Relaxed structures: P213 CoSi(100) on Fm-3m KCl(100)

5 cells of CoSi(100) on 5 of KCl(100), with [01-2] along [01-3]; the film is strained by +0.8% and +0.8% in the plane and −0.4% along its normal. The learned potential PET-MAD placed the film on the substrate, for up to three pairs of terminations. DFT then relaxed up to 6 Å on each side of the interface, with the rest of the substrate held and the rest of the film rigid, and the same atoms of each slab alone.

The interface (30 Cl, 60 Co, 30 K and 60 Si atoms), relaxed in r2SCAN+rVV10:
180
Lattice="4.4126 8.8252 0 -8.8252 4.4126 0 0 0 44.8" pbc="T T F"
Cl -0.002 0.002 7.284
K -2.207 2.208 7.31
Cl -4.415 4.414 7.284
Cl -0.002 4.414 7.284
K -6.62 6.621 7.31
K -2.207 6.621 7.31
K 2.205 6.621 7.31
Cl -4.415 8.827 7.284
Cl -0.002 8.827 7.284
K -2.207 11.033 7.31
Cl -2.204 2.209 10.403
K -8.818 4.418 10.402
K -4.405 4.418 10.402
K 0.007 4.418 10.402
Cl -6.617 6.622 10.403
Cl -2.204 6.622 10.403
Cl 2.209 6.622 10.403
K -4.405 8.83 10.402
K 0.007 8.83 10.402
Cl -2.204 11.035 10.403
Cl 0 0 13.527
K -2.206 2.206 13.527
Cl -4.413 4.413 13.527
Cl 0 4.413 13.527
K -6.619 6.619 13.527
K -2.206 6.619 13.527
K 2.206 6.619 13.527
Cl -4.413 8.825 13.527
Cl 0 8.825 13.527
K -2.206 11.031 13.527
K 0 0 16.647
Cl -2.206 2.206 16.647
K -4.413 4.413 16.647
K 0 4.413 16.647
Cl -6.619 6.619 16.647
Cl -2.206 6.619 16.647
Cl 2.206 6.619 16.647
K -4.413 8.825 16.647
K 0 8.825 16.647
Cl -2.206 11.031 16.647
K -6.629 6.557 19.705
K 2.198 6.576 19.717
Cl -4.408 8.771 19.718
K -2.212 11.027 19.742
K -2.223 2.112 19.83
Cl -4.338 4.376 19.838
Cl -0.072 4.362 19.797
K -2.206 6.611 19.808
Cl -0.021 8.784 19.785
Cl 4.385 8.795 19.783
Cl -6.634 6.543 22.682
Cl 2.152 6.579 22.713
Cl -2.187 10.939 22.743
K -4.504 8.819 22.79
K 0.067 4.33 22.89
K -4.429 4.351 23.007
K -0.066 8.722 22.96
K -4.364 13.088 23.042
Cl -2.2 6.671 23.399
Cl -2.289 1.852 23.508
Co -1.925 7.16 25.832
Co 1.641 9.909 25.816
Si 2.337 7.635 25.923
Co 0.77 3.71 26.042
Co -5.417 4.617 26.041
Si -1.18 4.923 26.021
Si -7.367 5.868 25.989
Si -3.867 8.533 26.014
Co -4.519 10.791 25.998
Si -0.354 11.188 25.982
Si 2.493 5.104 26.548
Si -0.182 8.581 26.537
Si -1.049 2.416 26.607
Si -3.707 5.968 26.617
Si -2.801 12.151 26.577
Co -3.037 3.676 26.782
Co 0.513 6.318 26.767
Co -5.664 7.203 26.79
Co 4.05 8.963 26.768
Co -2.136 9.842 26.777
Si -3.303 1.787 28.034
Co -1.828 5.729 28.044
Si -2.405 7.956 28.041
Co 1.692 8.388 27.998
Co 0.821 2.165 28.086
Co -5.359 3.053 28.076
Si 0.235 4.446 28.102
Si -5.962 5.327 28.11
Co -4.482 9.24 28.076
Si -5.075 11.505 28.073
Si -0.891 0.865 28.875
Co -1.533 3.199 28.924
Co -7.715 4.072 28.931
Si -3.535 4.4 28.885
Co 2 5.86 28.924
Co -4.172 6.729 28.931
Si 0.003 7.061 28.869
Si -6.185 7.934 28.887
Co -0.642 9.368 28.91
Si -2.653 10.571 28.883
Co 0.78 3.783 30.217
Co -5.394 4.66 30.22
Co -1.862 7.313 30.201
Si 2.256 7.711 30.244
Co 1.664 9.957 30.194
Co -4.517 10.845 30.208
Si -4.795 2.4 30.253
Si -1.27 5.06 30.25
Si -7.447 5.933 30.262
Si -3.911 8.586 30.255
Si -1.052 2.469 31.059
Co -3.046 3.656 31.109
Si 2.478 5.116 31.059
Si -3.699 5.999 31.059
Co 0.484 6.304 31.109
Co -5.694 7.186 31.109
Si -0.169 8.646 31.059
Co 4.014 8.951 31.109
Co -2.164 9.834 31.109
Si -2.817 12.176 31.059
Si -3.321 1.807 32.424
Co 0.796 2.2 32.374
Co -5.381 3.082 32.374
Si 0.209 4.455 32.424
Si -5.969 5.338 32.424
Co -1.851 5.73 32.374
Si -2.438 7.985 32.424
Co 1.679 8.377 32.374
Co -4.499 9.26 32.374
Si -5.086 11.515 32.424
Si -0.887 0.87 33.23
Si -3.534 4.4 33.23
Si -0.004 7.048 33.23
Si -6.182 7.93 33.23
Si -2.652 10.578 33.23
Co -1.535 3.204 33.273
Co -7.713 4.086 33.273
Co 1.994 5.851 33.273
Co -4.183 6.734 33.273
Co -0.653 9.381 33.273
Co 0.79 3.792 34.519
Co -5.387 4.674 34.519
Co -1.857 7.322 34.519
Co 1.673 9.969 34.519
Co -4.505 10.852 34.519
Si -4.8 2.41 34.597
Si -1.27 5.057 34.597
Si -7.447 5.94 34.597
Si 2.26 7.705 34.597
Si -3.917 8.587 34.597
Si -1.058 2.473 35.403
Co -3.069 3.673 35.395
Si 2.472 5.12 35.403
Si -3.706 6.003 35.403
Co 0.461 6.32 35.395
Co -5.716 7.203 35.395
Si -0.176 8.651 35.403
Co 3.991 8.968 35.395
Co -2.186 9.85 35.395
Si -2.823 12.181 35.403
Co 0.833 2.224 36.671
Co -5.344 3.106 36.671
Co -1.814 5.754 36.671
Co 1.716 8.401 36.671
Co -4.462 9.284 36.671
Si -3.309 1.822 36.897
Si 0.221 4.469 36.897
Si -5.957 5.352 36.897
Si -2.426 7.999 36.897
Si -5.074 11.529 36.897
Si -0.908 0.951 37.532
Co -1.578 3.187 37.465
Co -7.755 4.069 37.465
Si -3.555 4.481 37.532
Co 1.952 5.834 37.465
Co -4.225 6.717 37.465
Si -0.025 7.129 37.532
Si -6.203 8.011 37.532
Co -0.695 9.364 37.465
Si -2.673 10.659 37.532

The strained slab of P213 CoSi(100) alone (60 Co and 60 Si atoms), relaxed in r2SCAN+rVV10:
120
Lattice="4.4126 8.8252 0 -8.8252 4.4126 0 0 0 25.6" pbc="T T F"
Si -1.192 4.97 7.016
Si -7.37 5.853 7.016
Si 2.338 7.618 7.016
Si -3.84 8.5 7.016
Si -0.31 11.148 7.016
Co 0.766 3.702 7.054
Co -5.412 4.584 7.054
Co -1.882 7.232 7.054
Co 1.648 9.879 7.054
Co -4.529 10.762 7.054
Si -1.043 2.424 7.635
Si 2.487 5.071 7.635
Si -3.69 5.954 7.635
Si -0.16 8.601 7.635
Si -2.808 12.131 7.635
Co -3.016 3.653 7.83
Co 0.514 6.301 7.83
Co -5.664 7.183 7.83
Co 4.044 8.948 7.83
Co -2.134 9.831 7.83
Si -3.311 1.772 9.132
Co 0.818 2.154 9.111
Co -5.36 3.036 9.111
Si 0.219 4.42 9.132
Si -5.958 5.303 9.132
Co -1.83 5.684 9.111
Si -2.428 7.95 9.132
Co 1.7 8.331 9.111
Co -4.477 9.214 9.111
Si -5.076 11.48 9.132
Si -0.892 0.85 9.932
Si -3.539 4.38 9.932
Si -0.009 7.027 9.932
Si -6.187 7.91 9.932
Si -2.657 10.557 9.932
Co -1.535 3.178 9.981
Co -7.712 4.06 9.981
Co 1.995 5.825 9.981
Co -4.182 6.708 9.981
Co -0.652 9.355 9.981
Co 0.779 3.76 11.264
Co -5.399 4.642 11.263
Si -1.272 5.035 11.309
Si -7.45 5.918 11.309
Co -1.869 7.29 11.263
Si 2.258 7.683 11.309
Si -3.92 8.565 11.309
Co 1.661 9.937 11.263
Co -4.516 10.82 11.263
Si -0.39 11.213 11.309
Si -1.055 2.447 12.116
Si 2.475 5.095 12.116
Si -3.703 5.977 12.116
Si -0.172 8.625 12.116
Si -2.82 12.155 12.116
Co -3.05 3.635 12.166
Co 0.48 6.282 12.166
Co -5.697 7.165 12.166
Co 4.011 8.93 12.166
Co -2.167 9.812 12.166
Co 0.793 2.178 13.43
Co -5.385 3.061 13.43
Co -1.854 5.708 13.43
Co 1.676 8.356 13.43
Co -4.502 9.238 13.43
Si -3.324 1.786 13.481
Si 0.206 4.434 13.481
Si -5.972 5.316 13.481
Si -2.442 7.964 13.481
Si -5.089 11.494 13.481
Si -0.89 0.848 14.287
Co -1.539 3.182 14.329
Co -7.716 4.065 14.329
Si -3.538 4.378 14.287
Co 1.991 5.83 14.329
Co -4.186 6.712 14.329
Si -0.008 7.026 14.287
Si -6.185 7.909 14.287
Co -0.656 9.36 14.329
Si -2.655 10.556 14.287
Co 0.787 3.77 15.576
Co -5.391 4.653 15.576
Co -1.86 7.3 15.576
Co 1.67 9.948 15.576
Co -4.508 10.83 15.576
Si -1.273 5.036 15.653
Si -7.451 5.918 15.653
Si 2.257 7.683 15.653
Si -3.921 8.566 15.653
Si -0.391 11.213 15.653
Si -1.061 2.451 16.46
Co -3.072 3.651 16.451
Si 2.469 5.099 16.46
Si -3.709 5.982 16.46
Co 0.458 6.299 16.451
Co -5.72 7.181 16.451
Si -0.179 8.629 16.46
Co 3.988 8.946 16.451
Co -2.19 9.829 16.451
Si -2.826 12.159 16.46
Co 0.83 2.202 17.727
Co -5.348 3.085 17.727
Co -1.818 5.732 17.727
Co 1.712 8.38 17.727
Co -4.465 9.262 17.727
Si -3.312 1.8 17.953
Si 0.218 4.448 17.953
Si -5.96 5.33 17.953
Si -2.43 7.978 17.953
Si -5.077 11.508 17.953
Co -1.581 3.165 18.522
Co -7.759 4.048 18.522
Co 1.949 5.813 18.522
Co -4.229 6.696 18.522
Co -0.699 9.343 18.522
Si -0.911 0.93 18.589
Si -3.559 4.46 18.589
Si -0.029 7.107 18.589
Si -6.206 7.99 18.589
Si -2.676 10.637 18.589
